Relaxed structures: amorphous Co55B28Fe11P6

A learned potential made each cell by melting and quenching, and DFT then relaxed it at 0 K.

A cell of the glass, with its volume free (B28Co54Fe11P6), relaxed in r2SCAN:
99
Lattice="9.7676 0 0 0 9.7676 0 0 0 9.7676" pbc="T T T"
Co 7.147 4.277 0.126
Co 6.088 2.02 0.268
Co 8.99 5.964 0.388
B 0.803 7.432 0.371
Co 4.266 7.229 0.686
Co 6.83 9.009 0.694
Co 1.099 4.389 0.799
B 2.377 6.66 0.82
Co 4.456 9.667 0.758
Co 8.447 0.953 1.246
Co 2.411 1.469 1.264
P 5.688 5.701 1.397
Co 2.184 8.676 1.374
B 7.557 2.74 1.5
Co 9.137 8.353 1.506
B 7.332 7.22 1.555
Co 3.412 4.991 1.697
B 0.807 0.384 2.014
Co 0.25 2.423 2.112
Co 5.977 3.748 2.239
Co 8.539 4.378 2.23
Co 0.965 6.552 2.233
B 8.71 6.448 2.351
Fe 5.929 1.082 2.457
B 7.593 9.41 2.583
B 2.026 3.27 2.739
B 0.698 4.508 2.703
Co 5.717 8.36 2.71
Co 3.967 2.651 2.805
Fe 3.587 0.11 2.917
Co 3.274 7.206 2.942
Co 6.926 6.022 3.231
Co 7.701 2.316 3.479
Co 9.267 0.544 3.556
Co 1.308 8.747 3.657
Co 1.819 1.416 3.751
Co 2.241 5.076 3.771
Fe 8.562 7.907 3.88
Co 4.599 4.948 4.07
B 5.845 3.308 4.186
Co 9.543 5.706 4.213
B 5.08 9.473 4.244
Fe 0.288 3.244 4.314
B 1.503 6.848 4.285
P 5.111 7.076 4.282
Co 7.038 0.129 4.58
Co 4.942 1.555 4.88
Fe 3.063 3.15 4.933
Co 7.84 4.134 5.053
B 6.256 5.402 5.082
B 7.811 6.239 5.167
Fe 3.096 9.513 5.271
B 0.873 0.408 5.372
B 6.746 2.31 5.359
Co 3.203 6.906 5.362
B 9.003 9.504 5.364
Co 8.604 1.794 5.815
Co 1.496 4.954 5.966
Fe 5.538 8.411 6.033
Fe 0.919 7.909 6.075
Co 8.154 7.946 6.203
Co 1.284 2.234 6.316
B 9.508 3.721 6.302
Co 5.57 3.855 6.263
P 3.76 5.125 6.321
B 7.587 0.134 6.514
P 3.693 1.582 6.687
Co 9.057 5.756 6.753
Co 6.66 6.192 6.836
B 3.073 8.113 6.882
Co 5.965 1.411 7.17
Co 9.51 0.093 7.371
Co 2.096 0.155 7.387
Co 3.051 3.514 7.505
Co 7.815 3.647 7.492
B 9.464 2.395 7.641
P 1.195 6.316 7.753
Fe 4.512 6.783 7.808
Co 4.31 9.312 7.899
Co 6.974 8.826 8.029
Co 0.643 4.205 8.121
B 6.202 4.886 8.191
B 6.004 3.14 8.322
B 7.923 5.552 8.407
Co 9.263 7.613 8.522
Fe 7.859 1.322 8.606
Co 1.332 2.01 8.834
Co 2.306 7.901 8.791
Co 3.999 1.719 8.913
B 5.771 0.337 9.026
Co 2.81 5.492 9.022
B 5.407 8.28 9.186
B 2.713 0.144 9.414
Co 6.598 6.691 9.444
B 8.491 9.278 9.407
Co 4.809 4.209 9.529
Co 0.663 9.688 9.648
Fe 9.087 3.053 9.745
P 2.837 3.384 9.766

A cell of the glass, with its volume free (B28Co56Fe11P6), relaxed in r2SCAN:
101
Lattice="9.8218 0 0 0 9.8218 0 0 0 9.8218" pbc="T T T"
Co 8.32 5.497 0.338
Co 7.396 3.263 0.44
Fe 5.053 4.01 0.424
B 0.204 6.436 0.399
Co 3.583 2.17 0.51
Co 6.059 6.438 0.601
Co 2.141 0.109 0.682
P 3.879 5.979 0.73
B 4.48 0.439 0.892
B 7.546 1.124 0.968
Co 0.765 4.484 1.04
Co 6.23 9.257 0.992
Co 3.975 8.146 1.15
Fe 0.301 8.296 1.229
Co 9.643 0.955 1.355
B 8.169 9.348 1.523
B 8.742 4.129 1.824
Fe 5.733 2.02 1.896
Co 3.104 4.324 1.871
Co 1.937 2.288 2.059
Fe 1.917 6.536 2.14
B 0.08 2.903 2.168
Co 6.879 4.637 2.339
Co 7.456 7.538 2.387
B 2.254 8.621 2.385
B 1.428 0.397 2.619
Co 8.055 2.322 2.595
Co 9.415 6.052 2.57
Co 3.634 0.379 2.651
B 5.376 8.247 2.69
Co 5.195 6.212 2.766
Fe 6.618 0.092 3.278
Co 4.676 3.669 3.3
B 0.768 7.815 3.295
Co 9.2 9.285 3.251
Co 1.118 4.218 3.482
P 3.323 5.582 3.749
Co 3.604 7.797 3.692
Co 0.29 1.671 3.816
B 7.474 5.993 3.802
P 4.955 1.597 3.932
Co 8.533 4.214 4.148
B 8.229 1.051 4.361
Fe 2.688 1.952 4.4
Co 1.708 9.354 4.426
Co 6.81 2.474 4.595
Fe 9.04 7.2 4.586
Co 6.253 7.566 4.598
B 7.849 8.832 4.634
Co 6.001 4.904 4.707
Co 1.506 6.576 4.792
Co 4.401 9.695 5.015
B 1.013 3.026 5.137
Co 2.698 4.262 5.313
Co 9.379 9.805 5.593
Co 6.735 0.184 5.736
B 1.138 1.245 5.692
Co 4.566 2.671 5.785
Co 4.16 6.229 5.788
P 2.931 8.101 5.804
Co 8.999 2.394 6.007
B 7.464 3.791 5.953
Co 0.258 4.625 6.029
Co 7.799 5.788 5.994
B 5.987 6.488 6.35
Fe 2.899 0.566 6.664
P 9.778 6.641 6.766
Co 8.134 8.157 6.772
Fe 5.167 8.377 6.837
B 5.115 0.812 7.02
B 8.231 0.761 7.082
Co 6.678 2.15 7.101
Fe 1.897 3.003 7.147
B 3.714 4.42 7.077
Co 5.785 4.546 7.079
Co 2.145 5.935 7.151
Co 0.553 0.934 7.604
B 9.766 2.982 7.924
Co 8.083 4.085 7.898
Co 4.346 2.609 8.058
Co 6.861 6.629 8.108
Fe 3.084 7.964 8.058
Co 6.744 9.595 8.205
B 8.846 9.435 8.259
Co 4.431 5.999 8.388
Co 0.511 8.057 8.422
Co 0.45 5.047 8.495
B 1.952 9.649 8.506
B 2.608 1.573 8.581
B 6.24 3.308 8.626
Co 4.081 0.155 8.792
Co 8.513 1.588 8.97
Co 2.744 4.227 9.093
B 6.621 4.945 9.134
P 5.417 8.052 9.11
B 0.313 0.065 9.449
Co 5.956 1.515 9.472
Co 1.054 2.373 9.579
B 9.217 3.611 9.567
Co 2.065 6.538 9.589
Co 8.179 7.981 9.713

A cell of the glass, with its volume free (B28Co54Fe11P6), relaxed in r2SCAN:
99
Lattice="9.7415 0 0 0 9.7415 0 0 0 9.7415" pbc="T T T"
Co 7.733 5.818 0.218
B 3.939 8.327 0.166
B 4.227 2.989 0.265
Co 8.597 8.282 0.257
P 7.698 0.617 0.529
B 9.678 5.309 0.542
Co 2.735 6.843 0.628
Co 5.297 6.841 0.629
B 4.077 1.3 0.661
Co 0.258 3.326 0.719
Co 5.634 9.443 0.689
Co 2.315 9.631 0.855
Co 3.897 4.783 1.091
P 0.83 7.874 1.088
B 7.355 3.718 1.249
Co 5.957 2.153 1.323
B 7.092 7.44 1.412
Co 2.633 2.734 1.623
P 0.865 1.482 1.913
Co 8.412 2.078 1.936
Co 1.402 5.228 2.062
Co 6.289 5.269 2.122
Co 8.777 4.641 2.303
Fe 4.089 8.191 2.271
Co 7.634 9.237 2.348
Co 4.196 0.895 2.549
Co 8.929 7.031 2.539
Co 0.531 9.322 2.814
B 5.778 9.365 2.823
Co 3.993 6.029 2.973
Co 1.921 7.378 2.984
Co 4.666 3.332 3.099
Co 6.213 7.348 3.316
Co 0.703 3.096 3.416
Co 6.986 3.469 3.369
P 2.713 4.068 3.416
P 2.615 9.575 3.5
Co 6.195 1.354 3.745
B 8.746 8.559 3.816
B 7.687 5.5 3.87
Fe 8.744 1.238 4.09
B 8.688 3.675 4.237
Co 0.165 5.43 4.429
B 0.476 7.554 4.355
Co 5.711 5.269 4.516
Co 4.695 9.133 4.489
Co 2.501 5.922 4.795
B 4.266 7.181 4.789
Co 7.114 9.13 4.756
Co 3.866 1.733 4.908
B 5.637 3.022 4.933
Fe 1.441 1.264 4.971
B 1.749 3.751 5.089
Co 8.355 7.042 5.162
Co 2.443 8.479 5.338
Co 7.473 2.501 5.538
Co 9.617 9.192 5.496
Fe 3.893 4.059 5.604
Co 9.69 3.549 5.963
Co 6.001 7.328 6.008
B 7.774 0.546 6.188
Co 7.534 4.98 6.173
Fe 5.631 0.746 6.276
B 4.233 8.435 6.312
B 5.348 5.283 6.46
B 9.398 5.62 6.519
Fe 0.908 7.194 6.512
B 7.971 8.526 6.54
Co 2.187 2.609 6.695
Co 3.755 6.498 6.775
B 1.444 9.577 6.76
Fe 1.675 4.981 6.919
B 4.123 2.298 7.042
Co 3.344 0.416 7.089
Co 9.337 1.393 7.08
Co 5.922 3.434 7.22
B 8.055 3.274 7.281
B 7.17 1.716 7.385
Co 8.178 6.967 7.743
Co 0 8.89 7.945
Fe 3.898 4.315 8.136
Co 5.926 6.059 8.143
Fe 5.135 8.44 8.167
Fe 7.33 9.57 8.236
P 0.721 2.825 8.31
B 7.318 4.591 8.309
Co 9.254 4.625 8.323
Co 2.6 8.193 8.329
B 2.556 6.208 8.358
B 1.713 0.248 8.503
Co 5.231 1.57 8.651
Co 0.621 6.695 8.926
Co 2.685 1.977 9.015
B 3.737 0.123 9.06
Co 7.721 2.553 9.157
B 6.82 7.639 9.243
Fe 1.924 4.596 9.488
Co 0.153 0.993 9.58
Co 5.831 4.17 9.683

A cell of the glass, with its volume free (B28Co56Fe11P6), relaxed in r2SCAN:
101
Lattice="9.811 0 0 0 9.811 0 0 0 9.811" pbc="T T T"
Co 4.824 2.13 0.113
Fe 2.642 3.093 0.059
P 1.679 6.909 0.111
B 3.205 1.017 0.24
Co 0.54 4.234 0.594
Fe 1.125 1.181 0.689
Fe 7.09 1.58 0.823
B 8.439 4.994 0.891
B 4.974 5.501 0.914
Co 5.731 7.441 1.12
Co 6.474 3.902 1.163
Co 4.806 9.8 1.23
Co 2.67 5.419 1.29
Fe 8.104 7.445 1.459
Co 3.418 7.803 1.579
B 2.709 9.777 1.598
Co 0.272 6.283 1.726
Co 8.802 0.027 1.867
Fe 8.975 2.678 1.9
B 6.686 9.344 1.895
Co 4.138 3.804 2.012
B 6.434 5.737 1.992
Co 1.119 8.623 1.965
Co 3.345 1.673 2.379
P 5.557 2.077 2.362
Co 1.57 3.337 2.373
Co 8.107 4.972 2.803
Co 4.523 6.013 2.801
Co 1.096 1.017 3.127
Fe 2.147 6.882 3.317
B 7.617 9 3.305
B 2.885 4.867 3.409
Co 7.42 1.326 3.506
Co 6.771 7.063 3.542
Co 3.014 9.331 3.546
B 7.871 3.265 3.67
Co 5.961 4.246 3.667
Co 0.644 5.099 3.729
Co 9.259 7.937 3.742
Co 5.689 9.498 3.738
P 4.396 7.762 3.96
B 1.197 8.82 4.222
B 3.119 1.326 4.342
B 8.63 6.126 4.274
Co 9.615 2.496 4.422
B 9.55 0.225 4.482
Co 4.943 2.173 4.506
Co 2.404 3.22 4.514
B 8.785 4.396 4.795
B 0.958 7.065 5.025
Co 4.46 5.655 5.11
B 7.926 7.349 5.324
Co 7.718 9.331 5.318
B 6.174 0.814 5.458
Co 7.171 2.726 5.485
B 0.602 4.062 5.504
Co 1.717 0.628 5.609
B 5.486 3.882 5.648
Co 2.058 5.419 5.602
Fe 7.052 5.375 5.57
Co 2.728 7.914 5.584
Co 4.192 0.14 5.745
Co 5.724 7.826 5.71
B 3.293 2.01 5.999
Co 0.214 8.611 6.106
Co 9.462 6.047 6.192
Co 9.114 1.223 6.3
Co 1.54 2.899 6.801
Fe 8.903 3.58 6.839
Co 3.799 3.904 6.799
P 3.351 6.224 7.099
Fe 5.238 1.957 7.185
B 2.238 9.212 7.189
Co 7.48 7.121 7.281
Co 6.149 9.527 7.311
Co 5.408 6.006 7.377
Co 6.456 3.973 7.479
Co 4.115 8.386 7.609
B 7.95 5.22 7.652
B 9.386 7.597 7.702
Co 1.558 7.344 7.754
Co 8.43 9.311 7.79
Co 3.124 1.166 7.917
Co 7.484 1.702 7.956
Co 0.8 0.697 8.09
Co 1.994 4.956 8.457
P 0.482 2.948 8.654
B 5.998 7.546 8.652
B 4.706 0.338 8.924
Fe 9.357 6.037 8.97
B 6.373 3.007 9.146
Co 4.597 4.327 9.117
B 7.949 7.626 9.114
Co 8.255 3.712 9.189
Co 3.92 6.651 9.301
Co 6.869 5.792 9.435
Co 2.58 8.997 9.431
P 8.837 0.763 9.543
B 4.78 8.497 9.521
Fe 0.026 8.498 9.67
Co 6.886 9.207 9.687
